Relaxed point defects in WTa2Hf13C9N7 (P4/mmm)

Each is one defect in a periodic cell, named by the atoms that it adds and removes. Nearby atoms may have rearranged, and its site needn't be the most stable one. Unless it was free, the lattice is the bulk crystal's, which may come from another functional.

One N vacancy (C18Hf26N13Ta4W2), relaxed in r2SCAN:
63
Lattice="9.0957 0 0 0 9.0957 0 0 0 9.1332" pbc="T T T"
Ta 2.405 0 0
C 4.548 0 0
Ta 6.691 0 0
C 2.24 2.24 0
C 6.856 2.24 0
Hf 4.548 2.281 0
Ta 0 2.405 0
C 0 4.548 0
Hf 2.281 4.548 0
C 4.548 4.548 0
Hf 6.814 4.548 0
Ta 0 6.691 0
Hf 4.548 6.814 0
C 2.24 6.856 0
C 6.856 6.856 0
Hf 2.2 2.2 2.215
Hf 6.896 2.2 2.215
Hf 2.2 6.896 2.215
Hf 6.896 6.896 2.215
C 2.252 0 2.267
Hf 4.548 0 2.292
C 6.843 0 2.267
C 0 2.252 2.267
N 4.548 2.31 2.318
Hf 0 4.548 2.292
N 2.31 4.548 2.318
Hf 4.548 4.548 2.261
N 6.786 4.548 2.318
C 0 6.843 2.267
N 4.548 6.786 2.318
W 0 0 2.51
C 0 0 4.567
Hf 2.291 0 4.567
C 4.548 0 4.567
Hf 6.804 0 4.567
Hf 0 2.291 4.567
N 2.294 2.294 4.567
Hf 4.548 2.268 4.567
N 6.802 2.294 4.567
C 0 4.548 4.567
Hf 2.268 4.548 4.567
N 4.548 4.548 4.567
Hf 6.827 4.548 4.567
Hf 0 6.804 4.567
N 2.294 6.802 4.567
Hf 4.548 6.827 4.567
N 6.802 6.802 4.567
W 0 0 6.623
Hf 4.548 0 6.841
N 4.548 2.31 6.816
Hf 0 4.548 6.841
N 2.31 4.548 6.816
N 6.786 4.548 6.816
N 4.548 6.786 6.816
C 2.252 0 6.866
C 6.843 0 6.866
Hf 2.2 2.2 6.918
Hf 6.896 2.2 6.918
C 0 2.252 6.866
Hf 4.548 4.548 6.872
C 0 6.843 6.866
Hf 2.2 6.896 6.918
Hf 6.896 6.896 6.918
